Relaxed surfaces of K2SiF6 (Fm-3m)

Miller indices refer to the conventional cell with roughly a = 8.1 Å. A slab's termination, or an adsorbate's site, needn't be the most stable one. Unless it was free, the lattice is the bulk crystal's, which may come from another functional.

A (111) slab (18 F, 6 K and 3 Si atoms), relaxed in r2SCAN:
27
Lattice="5.6826 0 0 -2.8413 4.9212 0 0 0 27.1595" pbc="T T F"
K 2.841 1.64 7.911
F 0 1.397 7.973
F -1.632 4.223 7.973
F 1.632 4.223 7.973
Si 0 0 8.922
F 1.198 0.692 9.921
F 4.485 0.692 9.921
F 2.841 3.538 9.921
K 0 3.281 10.116
K 0 0 12.413
F -1.199 2.589 12.601
F 1.199 2.589 12.601
F 0 4.665 12.601
Si 0 3.281 13.58
F 0 1.896 14.559
F -1.199 3.973 14.559
F 1.199 3.973 14.559
K 2.841 1.64 14.746
K 0 3.281 17.044
F 1.643 0.949 17.238
F 4.039 0.949 17.238
F 2.841 3.024 17.238
Si 2.841 1.64 18.237
K 0 0 19.248
F 2.841 0.244 19.186
F 1.632 2.339 19.186
F 4.051 2.339 19.186

A (221) slab (48 F, 16 K and 8 Si atoms), relaxed in r2SCAN:
72
Lattice="5.6826 0 0 0 17.0477 0 0 0 27.1967" pbc="T T F"
F 1.227 1.664 7.858
F 4.455 1.664 7.858
K 2.841 3.862 8.335
F 0 3.65 8.455
Si 0 2.025 8.937
F 1.632 6.277 9.176
F 4.05 6.277 9.176
F 0 0.428 9.526
K 2.841 0.291 9.565
K 0 8.49 9.687
F 2.841 8.285 9.761
F 1.195 2.413 10.119
F 4.488 2.413 10.119
Si 2.841 6.678 10.282
F 1.209 10.948 10.451
F 4.473 10.948 10.451
F 2.841 5.075 10.858
K 0 4.78 10.992
F 0 12.964 11.016
K 2.841 13.141 11.003
F 1.643 7.065 11.435
F 4.04 7.065 11.435
Si 0 11.361 11.553
F 1.649 15.691 11.678
F 4.034 15.691 11.678
F 0 9.764 12.143
K 0 1.005 12.243
F 2.841 0.645 12.278
K 2.841 9.469 12.3
F 1.198 11.76 12.701
F 4.485 11.76 12.701
Si 2.841 16.087 12.819
F 1.201 3.416 13.246
F 4.482 3.416 13.246
F 2.841 14.482 13.378
K 2.841 5.687 13.619
K 0 14.202 13.578
F 0 5.407 13.819
F 1.641 16.473 13.951
F 4.042 16.473 13.951
Si 0 3.802 14.378
F 1.644 8.129 14.495
F 4.039 8.129 14.495
F 0 2.196 14.919
K 0 10.42 14.897
K 2.841 1.836 14.954
F 2.841 10.125 15.053
F 1.193 4.198 15.518
F 4.49 4.198 15.518
Si 2.841 8.528 15.643
F 1.198 12.824 15.762
F 4.484 12.824 15.762
K 0 6.748 16.193
F 2.841 6.925 16.18
K 2.841 15.109 16.205
F 0 14.814 16.338
F 1.632 8.941 16.746
F 4.051 8.941 16.746
Si 0 13.211 16.915
F 1.646 0.429 17.077
F 4.036 0.429 17.077
F 0 11.604 17.436
K 2.841 11.399 17.51
K 0 2.551 17.632
F 2.841 2.414 17.671
F 1.209 13.612 18.021
F 4.474 13.612 18.021
Si 2.841 0.816 18.259
F 2.841 16.239 18.742
K 0 16.027 18.862
F 1.614 1.177 19.339
F 4.068 1.177 19.339

A (331) slab (36 F, 12 K and 6 Si atoms), relaxed in r2SCAN:
54
Lattice="5.6826 0 0 2.8413 12.3849 0 0 0 27.1124" pbc="T T F"
F 1.227 1.153 7.869
F 4.455 1.153 7.869
K 2.841 3.283 8.571
F 5.683 3.066 8.669
Si 5.683 1.4 8.979
K 5.683 11.992 9.422
F 2.841 12.136 9.399
F 1.632 5.596 9.668
F 4.05 5.596 9.668
F 1.195 1.664 10.195
F 4.487 1.664 10.195
K 5.683 7.688 10.438
F 2.841 7.53 10.461
Si 2.841 5.876 10.811
F 2.841 4.224 11.215
K 5.683 3.907 11.317
F 4.49 10.154 11.363
F 6.875 10.154 11.363
F 1.643 6.142 11.997
F 4.04 6.142 11.997
K 5.683 0.049 12.16
F 5.683 12.085 12.16
Si 5.683 10.434 12.537
F 5.683 8.782 12.933
K 2.841 8.486 13.093
F 1.201 2.332 13.41
F 4.482 2.332 13.41
F 4.482 10.704 13.702
F 6.883 10.704 13.702
K 2.841 4.551 14.019
F 5.683 4.255 14.18
Si 5.683 2.603 14.576
K 2.841 0.603 14.952
F 5.683 0.951 14.952
F 1.643 6.894 15.115
F 4.04 6.894 15.115
F 1.193 2.882 15.75
F 4.49 2.882 15.75
K 5.683 9.13 15.795
F 2.841 8.812 15.898
Si 2.841 7.16 16.301
K 5.683 5.348 16.674
F 2.841 5.506 16.652
F 4.487 11.373 16.917
F 6.878 11.373 16.917
F 4.05 7.44 17.444
F 7.315 7.44 17.444
F 2.841 0.9 17.714
K 5.683 1.044 17.69
Si 5.683 11.637 18.134
F 5.683 9.97 18.444
K 2.841 9.753 18.542
F 4.455 11.883 19.244
F 6.91 11.883 19.244
